Relaxed surfaces of CaPtCu4 (Cmmm)

Miller indices refer to the conventional cell with roughly a = 5.1 Å, b = 9.0 Å, c = 4.1 Å. A slab's termination, or an adsorbate's site, needn't be the most stable one. Unless it was free, the lattice is the bulk crystal's, which may come from another functional.

A (110) slab (2 Ca, 8 Cu and 2 Pt atoms), relaxed in RPBE with the first 6 atoms held:
12
Lattice="4.1286 0 0 0 5.3243 0 0 0 22.4903" pbc="T T F"
Cu 0 2.586 6.423
Cu 2.064 3.885 7.042
Pt 2.064 1.3 7.217
Cu 0 5.139 7.603
Ca 0 2.422 9.267
Cu 2.064 5.084 9.267
Cu 0 5.072 10.73
Cu 2.064 0.978 11.525
Pt 2.064 3.679 11.568
Cu 0 2.2 12.264
Ca 0 4.842 13.611
Cu 2.064 2.171 13.704

A (110) slab (2 Ca, 8 Cu and 2 Pt atoms), relaxed in RPBE with the first 6 atoms held:
12
Lattice="4.1286 0 0 0 5.3243 0 0 0 22.4903" pbc="T T F"
Cu 2.064 2.162 6.311
Ca 0 4.819 6.401
Cu 0 2.176 7.738
Cu 2.064 0.97 8.492
Pt 2.064 3.632 8.492
Cu 0 5.061 9.267
Cu 2.064 5.048 10.748
Ca 0 2.42 10.761
Cu 0 5.122 12.409
Pt 2.064 1.278 12.797
Cu 2.064 3.863 12.973
Cu 0 2.561 13.599

A (110) slab with O added as an adsorbate (4 Ca, 16 Cu, 1 O and 4 Pt atoms), relaxed in RPBE with the first 12 atoms held:
25
Lattice="4.1286 5.3243 0 -4.1286 5.3243 0 0 0 22.4903" pbc="T T F"
Cu 0 2.586 6.423
Cu 0 7.91 6.423
Cu -2.064 3.885 7.042
Cu 2.064 3.885 7.042
Pt -2.064 6.624 7.217
Pt 2.064 6.624 7.217
Cu 0 5.139 7.603
Cu 0 10.464 7.603
Ca 0 2.422 9.267
Cu -2.064 5.084 9.267
Cu 2.064 5.084 9.267
Ca 0 7.746 9.267
Cu 0.011 5.067 10.791
Cu -0.011 10.391 10.791
Cu -2.064 6.359 11.427
Pt -2.064 3.67 11.49
Cu 2.064 6.307 11.521
Pt 2.064 3.702 11.648
Cu -0.001 2.271 12.238
Cu 0.001 7.595 12.238
Cu 2.064 7.497 13.646
Cu -2.064 7.414 13.697
Ca -0.243 4.931 13.827
Ca 0.243 10.255 13.827
O -2.064 5.765 14.654

A (110) slab with O2H added as an adsorbate (4 Ca, 16 Cu, 1 H, 2 O and 4 Pt atoms), relaxed in RPBE with the first 12 atoms held:
27
Lattice="4.1286 5.3243 0 -4.1286 5.3243 0 0 0 22.4903" pbc="T T F"
Cu -2.064 7.486 6.311
Cu 2.064 7.486 6.311
Ca 0 4.819 6.401
Ca 0 10.144 6.401
Cu 0 2.176 7.738
Cu 0 7.501 7.738
Pt -2.064 3.632 8.492
Pt 2.064 3.632 8.492
Cu -2.064 6.295 8.492
Cu 2.064 6.295 8.492
Cu 0 5.061 9.267
Cu 0 10.385 9.267
Cu 2.077 5.054 10.718
Ca -0.001 7.767 10.72
Ca -0.009 2.439 10.816
Cu -2.061 4.984 10.784
Cu 0.001 5.232 12.318
Cu 0.021 10.391 12.39
Pt 2.104 6.608 12.732
Pt -2.117 6.656 12.767
Cu 2.05 3.899 12.943
Cu -2.021 3.961 13.183
Cu 0.002 7.88 13.526
Cu 0.098 2.564 13.842
O -1.196 3.432 14.998
O -0.517 4.551 15.741
H -1.3 4.964 16.152

A (110) slab with O2H added as an adsorbate (4 Ca, 16 Cu, 1 H, 2 O and 4 Pt atoms), relaxed in RPBE with the first 12 atoms held:
27
Lattice="4.1286 5.3243 0 -4.1286 5.3243 0 0 0 22.4903" pbc="T T F"
Cu -2.064 7.486 6.311
Cu 2.064 7.486 6.311
Ca 0 4.819 6.401
Ca 0 10.144 6.401
Cu 0 2.176 7.738
Cu 0 7.501 7.738
Pt -2.064 3.632 8.492
Pt 2.064 3.632 8.492
Cu -2.064 6.295 8.492
Cu 2.064 6.295 8.492
Cu 0 5.061 9.267
Cu 0 10.385 9.267
Ca 0.007 2.45 10.719
Cu 2.049 5.055 10.719
Cu -2.064 4.977 10.782
Ca 0.005 7.754 10.815
Cu -0.004 10.559 12.296
Cu -0.016 5.061 12.407
Pt 2.027 6.604 12.736
Pt -2.021 6.641 12.769
Cu 2.092 3.883 12.941
Cu -2.108 3.952 13.169
Cu 0 2.558 13.536
Cu -0.092 7.827 13.862
O 1.052 8.953 14.938
O 1.896 8.19 15.935
H -2.137 3.579 16.594

A (110) slab with O2H added as an adsorbate (4 Ca, 16 Cu, 1 H, 2 O and 4 Pt atoms), relaxed in RPBE with the first 12 atoms held:
27
Lattice="4.1286 5.3243 0 -4.1286 5.3243 0 0 0 22.4903" pbc="T T F"
Cu -2.064 7.486 6.311
Cu 2.064 7.486 6.311
Ca 0 4.819 6.401
Ca 0 10.144 6.401
Cu 0 2.176 7.738
Cu 0 7.501 7.738
Pt -2.064 3.632 8.492
Pt 2.064 3.632 8.492
Cu -2.064 6.295 8.492
Cu 2.064 6.295 8.492
Cu 0 5.061 9.267
Cu 0 10.385 9.267
Cu -2.073 5.054 10.73
Ca 0.001 7.766 10.724
Ca 0.021 2.438 10.826
Cu 2.067 4.991 10.768
Cu -0.002 5.227 12.323
Cu -0.001 10.383 12.41
Pt -2.108 6.608 12.76
Pt 2.116 6.633 12.754
Cu -2.016 3.874 12.959
Cu 2.018 3.911 13.095
Cu 0.01 7.869 13.523
Cu -0.088 2.489 13.925
O 1.797 4 15.362
O 0.601 3.131 15.54
H 1.446 4.851 15.694

A (010) slab (2 Ca, 8 Cu and 2 Pt atoms), relaxed in RPBE with the first 6 atoms held:
12
Lattice="4.1286 0 0 0 5.0781 0 0 0 22.7544" pbc="T T F"
Cu 0 0 6.415
Cu 2.064 1.228 7.055
Cu 2.064 3.85 7.055
Cu 0 2.539 7.57
Ca 0 0 9.314
Pt 2.064 2.539 9.314
Cu 0 2.539 10.957
Cu 2.064 1.282 11.656
Cu 2.064 3.796 11.656
Cu 0 0 12.359
Pt 2.064 0 13.919
Ca 0 2.539 14.03

A (010) slab with O added as an adsorbate (4 Ca, 16 Cu, 1 O and 4 Pt atoms), relaxed in RPBE with the first 12 atoms held:
25
Lattice="4.1286 5.0781 0 -4.1286 5.0781 0 0 0 22.7544" pbc="T T F"
Cu 0 0 6.415
Cu 0 5.078 6.415
Cu -2.064 3.85 7.055
Cu 2.064 3.85 7.055
Cu -2.064 6.307 7.055
Cu 2.064 6.307 7.055
Cu 0 2.539 7.57
Cu 0 7.617 7.57
Ca 0 0 9.314
Pt -2.064 2.539 9.314
Pt 2.064 2.539 9.314
Ca 0 5.078 9.314
Cu 0 2.54 10.969
Cu 0 7.617 10.969
Cu 2.064 3.831 11.604
Cu -2.064 3.857 11.564
Cu 2.064 6.366 11.648
Cu -2.064 6.43 11.745
Cu 0.006 0.034 12.345
Cu -0.006 5.112 12.346
Pt 2.065 4.945 13.873
Pt -2.065 4.981 13.872
Ca -0.175 2.508 14.235
Ca 0.172 7.587 14.235
O -2.066 3.282 15.054

A (010) slab with O added as an adsorbate (4 Ca, 16 Cu, 1 O and 4 Pt atoms), relaxed in RPBE with the first 12 atoms held:
25
Lattice="4.1286 5.0781 0 -4.1286 5.0781 0 0 0 22.7544" pbc="T T F"
Cu 0 0 6.415
Cu 0 5.078 6.415
Cu -2.064 3.85 7.055
Cu 2.064 3.85 7.055
Cu -2.064 6.307 7.055
Cu 2.064 6.307 7.055
Cu 0 2.539 7.57
Cu 0 7.617 7.57
Ca 0 0 9.314
Pt -2.064 2.539 9.314
Pt 2.064 2.539 9.314
Ca 0 5.078 9.314
Cu 0.009 2.539 10.945
Cu -0.009 7.617 10.945
Cu -2.064 3.828 11.56
Cu 2.064 6.328 11.56
Cu 2.064 3.777 11.735
Cu -2.064 6.379 11.735
Cu 0 0 12.331
Cu 0 5.078 12.331
Pt -2.064 4.933 13.864
Pt 2.064 5.223 13.864
Ca -0.038 2.539 14.16
Ca 0.038 7.617 14.16
O -2.064 2.539 14.854

A (010) slab with O2H added as an adsorbate (4 Ca, 16 Cu, 1 H, 2 O and 4 Pt atoms), relaxed in RPBE with the first 12 atoms held:
27
Lattice="4.1286 5.0781 0 -4.1286 5.0781 0 0 0 22.7544" pbc="T T F"
Ca 0 2.539 6.235
Ca 0 7.617 6.235
Pt -2.064 5.078 6.332
Pt 2.064 5.078 6.332
Cu 0 0 7.892
Cu 0 5.078 7.892
Cu -2.064 3.809 8.6
Cu 2.064 3.809 8.6
Cu -2.064 6.348 8.6
Cu 2.064 6.348 8.6
Cu 0 2.539 9.314
Cu 0 7.617 9.314
Pt 2.07 2.555 10.912
Ca 0.001 5.108 10.935
Ca -0.009 0.015 11.002
Pt 2.058 7.536 10.956
Cu -0.004 2.65 12.604
Cu -0.007 7.631 12.682
Cu 2.062 3.878 13.134
Cu -2.108 3.908 13.155
Cu -2.097 6.342 13.157
Cu 2.091 6.439 13.376
Cu -0.032 5.094 13.806
Cu -4.06 5.057 14.056
O 2.74 5.778 15.169
O -0.851 1.79 16.095
H 2.876 6.547 16.926

A (010) slab with O2H added as an adsorbate (4 Ca, 16 Cu, 1 H, 2 O and 4 Pt atoms), relaxed in RPBE with the first 12 atoms held:
27
Lattice="4.1286 5.0781 0 -4.1286 5.0781 0 0 0 22.7544" pbc="T T F"
Ca 0 2.539 6.235
Ca 0 7.617 6.235
Pt -2.064 5.078 6.332
Pt 2.064 5.078 6.332
Cu 0 0 7.892
Cu 0 5.078 7.892
Cu -2.064 3.809 8.6
Cu 2.064 3.809 8.6
Cu -2.064 6.348 8.6
Cu 2.064 6.348 8.6
Cu 0 2.539 9.314
Cu 0 7.617 9.314
Pt 2.059 7.608 10.913
Ca 0.014 10.123 10.947
Pt 2.071 2.616 10.951
Ca -0.001 5.064 10.999
Cu -0.003 2.422 12.604
Cu 0.009 7.612 12.684
Cu 2.061 6.269 13.106
Cu -2.029 3.816 13.185
Cu -2.024 6.246 13.17
Cu 2.027 3.717 13.328
Cu -4.102 5.071 13.876
Cu -0.04 5.125 14.066
O 1.333 4.188 15.157
O 2.381 5.051 15.866
H 2.6 4.435 16.593

A (201) slab with O added as an adsorbate (8 Ca, 32 Cu, 1 O and 8 Pt atoms), relaxed in RPBE with the first 25 atoms held:
49
Lattice="9.3597 0 0 0 9.6938 0 0 0 23.6711" pbc="T T F"
Pt 0 0.272 6.607
Cu 1.554 2.178 7.319
Cu 7.806 2.178 7.319
Ca 4.68 2.195 7.435
Cu 2.332 4.624 7.371
Cu 7.027 4.624 7.371
Cu 3.219 6.939 7.418
Cu 6.141 6.939 7.418
Ca 0 7.176 7.393
Cu 2.362 9.446 7.369
Cu 6.998 9.446 7.369
Pt 0 3.971 8.433
Pt 4.68 8.822 8.423
Ca 0 0.836 9.49
Cu 3.067 0.86 9.526
Cu 6.293 0.86 9.526
Cu 2.344 3.281 9.471
Cu 7.016 3.281 9.471
Cu 1.655 5.739 9.47
Cu 7.705 5.739 9.47
Cu 2.366 8.125 9.51
Cu 6.994 8.125 9.51
Ca 4.68 5.719 9.65
Pt 4.68 2.641 10.578
Pt 0 7.436 10.593
Cu 7.036 1.917 11.649
Cu 3.069 4.371 11.622
Ca 9.354 4.412 11.639
Cu 2.405 6.835 11.626
Cu 2.281 1.987 11.683
Cu 6.32 4.324 11.7
Cu 6.996 6.779 11.69
Cu 7.799 9.161 11.728
Ca 4.685 9.271 11.677
Cu 1.559 9.19 11.757
Pt 9.328 1.29 12.753
Pt 4.666 6.099 12.752
Cu 2.399 5.517 13.721
Cu 7.028 0.615 13.815
Cu 2.291 0.741 13.841
Ca 4.624 2.898 13.765
Cu 7.726 3.079 13.759
Cu 1.313 3.199 13.828
Cu 6.855 5.404 13.849
Ca 0.004 7.327 13.786
Cu 6.218 7.903 13.839
Cu 3.11 7.983 13.77
O 0.515 5.119 13.862
Pt 4.663 0.125 14.573

A (201) slab with O added as an adsorbate (8 Ca, 32 Cu, 1 O and 8 Pt atoms), relaxed in RPBE with the first 25 atoms held:
49
Lattice="9.3597 0 0 0 9.6938 0 0 0 23.6711" pbc="T T F"
Pt 0 0.272 6.607
Cu 1.554 2.178 7.319
Cu 7.806 2.178 7.319
Ca 4.68 2.195 7.435
Cu 2.332 4.624 7.371
Cu 7.027 4.624 7.371
Cu 3.219 6.939 7.418
Cu 6.141 6.939 7.418
Ca 0 7.176 7.393
Cu 2.362 9.446 7.369
Cu 6.998 9.446 7.369
Pt 0 3.971 8.433
Pt 4.68 8.822 8.423
Ca 0 0.836 9.49
Cu 3.067 0.86 9.526
Cu 6.293 0.86 9.526
Cu 2.344 3.281 9.471
Cu 7.016 3.281 9.471
Cu 1.655 5.739 9.47
Cu 7.705 5.739 9.47
Cu 2.366 8.125 9.51
Cu 6.994 8.125 9.51
Ca 4.68 5.719 9.65
Pt 4.68 2.641 10.578
Pt 0 7.436 10.593
Ca 0.024 4.323 11.542
Cu 3.091 4.388 11.647
Cu 1.59 9.233 11.62
Cu 7.748 9.203 11.648
Cu 7.031 1.941 11.657
Cu 2.303 1.985 11.68
Cu 2.284 6.777 11.742
Cu 7.052 6.778 11.685
Ca 4.676 9.283 11.693
Cu 6.295 4.304 11.752
Pt 9.336 1.271 12.736
Pt 4.714 6.18 12.656
Cu 7.852 3.14 13.745
Ca 0.02 7.886 13.74
Cu 2.309 0.554 13.776
Cu 7.029 0.643 13.803
Cu 7.013 5.475 13.786
Cu 3.129 7.894 13.827
Cu 6.275 7.919 13.83
Cu 2.517 5.467 13.89
Cu 1.399 2.94 13.965
Ca 4.529 3.009 14.105
Pt 4.681 0.073 14.57
O 2.68 3.911 14.909

A (201) slab (8 Ca, 32 Cu and 8 Pt atoms), relaxed in RPBE with the first 25 atoms held:
48
Lattice="9.3597 0 0 0 9.6938 0 0 0 23.6711" pbc="T T F"
Pt 0 0.272 6.607
Cu 1.554 2.178 7.319
Cu 7.806 2.178 7.319
Ca 4.68 2.195 7.435
Cu 2.332 4.624 7.371
Cu 7.027 4.624 7.371
Cu 3.219 6.939 7.418
Cu 6.141 6.939 7.418
Ca 0 7.176 7.393
Cu 2.362 9.446 7.369
Cu 6.998 9.446 7.369
Pt 0 3.971 8.433
Pt 4.68 8.822 8.423
Ca 0 0.836 9.49
Cu 3.067 0.86 9.526
Cu 6.293 0.86 9.526
Cu 2.344 3.281 9.471
Cu 7.016 3.281 9.471
Cu 1.655 5.739 9.47
Cu 7.705 5.739 9.47
Cu 2.366 8.125 9.51
Cu 6.994 8.125 9.51
Ca 4.68 5.719 9.65
Pt 4.68 2.641 10.578
Pt 0 7.436 10.593
Ca 0 4.347 11.516
Cu 1.612 9.216 11.641
Cu 7.747 9.216 11.64
Cu 2.317 1.95 11.669
Cu 7.042 1.949 11.668
Cu 3.031 4.337 11.698
Cu 6.329 4.336 11.701
Cu 2.332 6.791 11.703
Cu 7.028 6.791 11.705
Ca 4.68 9.235 11.682
Pt 4.679 6.101 12.741
Pt -0.001 1.244 12.753
Ca -0.001 7.857 13.721
Cu 2.314 0.621 13.807
Cu 7.044 0.618 13.805
Ca 4.68 2.883 13.772
Cu 1.452 3.13 13.756
Cu 7.903 3.13 13.753
Cu 2.353 5.438 13.795
Cu 7.002 5.438 13.799
Cu 3.122 7.89 13.857
Cu 6.235 7.889 13.859
Pt 4.679 0.099 14.563

A (201) slab with O2H added as an adsorbate (8 Ca, 32 Cu, 1 H, 2 O and 8 Pt atoms), relaxed in RPBE with the first 25 atoms held:
51
Lattice="9.3597 0 0 0 9.6938 0 0 0 23.6711" pbc="T T F"
Pt 0 0.272 6.607
Cu 1.554 2.178 7.319
Cu 7.806 2.178 7.319
Ca 4.68 2.195 7.435
Cu 2.332 4.624 7.371
Cu 7.027 4.624 7.371
Cu 3.219 6.939 7.418
Cu 6.141 6.939 7.418
Ca 0 7.176 7.393
Cu 2.362 9.446 7.369
Cu 6.998 9.446 7.369
Pt 0 3.971 8.433
Pt 4.68 8.822 8.423
Ca 0 0.836 9.49
Cu 3.067 0.86 9.526
Cu 6.293 0.86 9.526
Cu 2.344 3.281 9.471
Cu 7.016 3.281 9.471
Cu 1.655 5.739 9.47
Cu 7.705 5.739 9.47
Cu 2.366 8.125 9.51
Cu 6.994 8.125 9.51
Ca 4.68 5.719 9.65
Pt 4.68 2.641 10.578
Pt 0 7.436 10.593
Cu 7.051 1.913 11.62
Ca 0.001 4.406 11.634
Cu 3.068 4.368 11.599
Cu 2.395 6.838 11.626
Cu 2.273 1.968 11.676
Cu 6.991 6.774 11.674
Ca 4.679 9.27 11.678
Cu 6.333 4.319 11.768
Cu 7.797 9.135 11.769
Cu 1.523 9.169 11.792
Pt 9.313 1.289 12.75
Pt 4.672 6.115 12.71
Ca 4.604 2.905 13.748
Cu 7.702 3.087 13.725
Cu 2.433 5.494 13.692
Cu 6.969 0.677 13.79
Cu 1.337 3.163 13.826
Cu 3.117 7.982 13.763
Cu 6.203 7.956 13.819
Cu 2.265 0.733 13.851
O 0.584 5.032 13.853
Cu 6.837 5.402 13.943
Ca 9.351 7.239 13.97
Pt 4.628 0.163 14.589
O 7.534 6.835 15.238
H 7.185 6.802 16.141

A (201) slab with O2H added as an adsorbate (8 Ca, 32 Cu, 1 H, 2 O and 8 Pt atoms), relaxed in RPBE with the first 25 atoms held:
51
Lattice="9.3597 0 0 0 9.6938 0 0 0 23.6711" pbc="T T F"
Pt 0 0.272 6.607
Cu 1.554 2.178 7.319
Cu 7.806 2.178 7.319
Ca 4.68 2.195 7.435
Cu 2.332 4.624 7.371
Cu 7.027 4.624 7.371
Cu 3.219 6.939 7.418
Cu 6.141 6.939 7.418
Ca 0 7.176 7.393
Cu 2.362 9.446 7.369
Cu 6.998 9.446 7.369
Pt 0 3.971 8.433
Pt 4.68 8.822 8.423
Ca 0 0.836 9.49
Cu 3.067 0.86 9.526
Cu 6.293 0.86 9.526
Cu 2.344 3.281 9.471
Cu 7.016 3.281 9.471
Cu 1.655 5.739 9.47
Cu 7.705 5.739 9.47
Cu 2.366 8.125 9.51
Cu 6.994 8.125 9.51
Ca 4.68 5.719 9.65
Pt 4.68 2.641 10.578
Pt 0 7.436 10.593
Ca 9.359 4.372 11.517
Cu 7.06 1.942 11.631
Cu 1.612 9.208 11.644
Cu 2.313 1.952 11.657
Cu 3.034 4.343 11.695
Cu 6.336 4.326 11.734
Cu 2.33 6.797 11.704
Cu 7.027 6.786 11.724
Ca 4.702 9.22 11.701
Cu 7.758 9.195 11.656
Pt 0.007 1.238 12.736
Pt 4.688 6.129 12.715
Cu 1.442 3.14 13.745
Cu 7.893 3.073 13.717
Cu 2.317 0.635 13.794
Cu 6.993 0.664 13.758
Ca 4.658 2.906 13.773
Cu 6.964 5.335 13.848
Cu 2.36 5.447 13.788
Cu 3.144 7.901 13.853
Ca 0.013 7.963 13.878
Cu 6.275 7.878 13.957
Pt 4.661 0.14 14.575
O 7.746 7.528 15.424
O 7.607 6.027 15.728
H 8.499 5.786 16.052

A (201) slab with O2H added as an adsorbate (8 Ca, 32 Cu, 1 H, 2 O and 8 Pt atoms), relaxed in RPBE with the first 25 atoms held:
51
Lattice="9.3597 0 0 0 9.6938 0 0 0 23.6711" pbc="T T F"
Pt 0 0.272 6.607
Cu 1.554 2.178 7.319
Cu 7.806 2.178 7.319
Ca 4.68 2.195 7.435
Cu 2.332 4.624 7.371
Cu 7.027 4.624 7.371
Cu 3.219 6.939 7.418
Cu 6.141 6.939 7.418
Ca 0 7.176 7.393
Cu 2.362 9.446 7.369
Cu 6.998 9.446 7.369
Pt 0 3.971 8.433
Pt 4.68 8.822 8.423
Ca 0 0.836 9.49
Cu 3.067 0.86 9.526
Cu 6.293 0.86 9.526
Cu 2.344 3.281 9.471
Cu 7.016 3.281 9.471
Cu 1.655 5.739 9.47
Cu 7.705 5.739 9.47
Cu 2.366 8.125 9.51
Cu 6.994 8.125 9.51
Ca 4.68 5.719 9.65
Pt 4.68 2.641 10.578
Pt 0 7.436 10.593
Ca 9.354 4.375 11.512
Cu 2.283 1.917 11.619
Cu 7.069 1.915 11.62
Cu 6.361 4.31 11.748
Cu 2.363 6.794 11.675
Cu 6.986 6.801 11.668
Cu 1.563 9.158 11.735
Ca 4.698 9.242 11.704
Cu 7.816 9.187 11.682
Cu 2.991 4.319 11.752
Pt 4.681 6.124 12.651
Pt 9.354 1.259 12.779
Cu 1.524 3.117 13.685
Cu 7.824 3.109 13.674
Cu 2.343 0.683 13.782
Cu 6.988 0.661 13.771
Ca 4.688 2.965 13.76
Cu 7.048 5.43 13.84
Cu 2.354 5.437 13.853
Cu 3.199 7.938 13.851
Cu 6.104 7.902 14.107
Ca 9.325 7.913 14.214
Pt 4.657 0.222 14.618
O 7.534 6.909 14.868
O 1.771 6.869 15.167
H 2.086 6.736 16.074

A (201) slab with O2H added as an adsorbate (8 Ca, 32 Cu, 1 H, 2 O and 8 Pt atoms), relaxed in RPBE with the first 25 atoms held:
51
Lattice="9.3597 0 0 0 9.6938 0 0 0 23.6711" pbc="T T F"
Pt 0 0.272 6.607
Cu 1.554 2.178 7.319
Cu 7.806 2.178 7.319
Ca 4.68 2.195 7.435
Cu 2.332 4.624 7.371
Cu 7.027 4.624 7.371
Cu 3.219 6.939 7.418
Cu 6.141 6.939 7.418
Ca 0 7.176 7.393
Cu 2.362 9.446 7.369
Cu 6.998 9.446 7.369
Pt 0 3.971 8.433
Pt 4.68 8.822 8.423
Ca 0 0.836 9.49
Cu 3.067 0.86 9.526
Cu 6.293 0.86 9.526
Cu 2.344 3.281 9.471
Cu 7.016 3.281 9.471
Cu 1.655 5.739 9.47
Cu 7.705 5.739 9.47
Cu 2.366 8.125 9.51
Cu 6.994 8.125 9.51
Ca 4.68 5.719 9.65
Pt 4.68 2.641 10.578
Pt 0 7.436 10.593
Ca 0.003 4.305 11.556
Cu 1.577 9.238 11.619
Cu 7.761 9.222 11.616
Cu 2.312 1.986 11.68
Cu 7.039 1.982 11.678
Cu 6.274 4.345 11.7
Cu 3.098 4.374 11.664
Cu 2.278 6.776 11.73
Cu 7.102 6.752 11.738
Ca 4.678 9.308 11.693
Pt 4.694 6.202 12.617
Pt 9.344 1.303 12.725
Ca 0.011 7.927 13.721
Cu 2.314 0.576 13.773
Cu 7.03 0.578 13.771
Cu 3.119 7.912 13.811
Cu 6.254 7.915 13.831
Cu 7.905 2.989 13.937
Cu 2.508 5.49 13.883
Cu 6.908 5.493 13.855
Cu 1.412 2.968 13.966
Ca 4.589 3.086 14.309
Pt 4.674 0.074 14.568
O 2.646 3.963 14.946
O 6.639 3.969 15.188
H 6.995 4.108 16.079
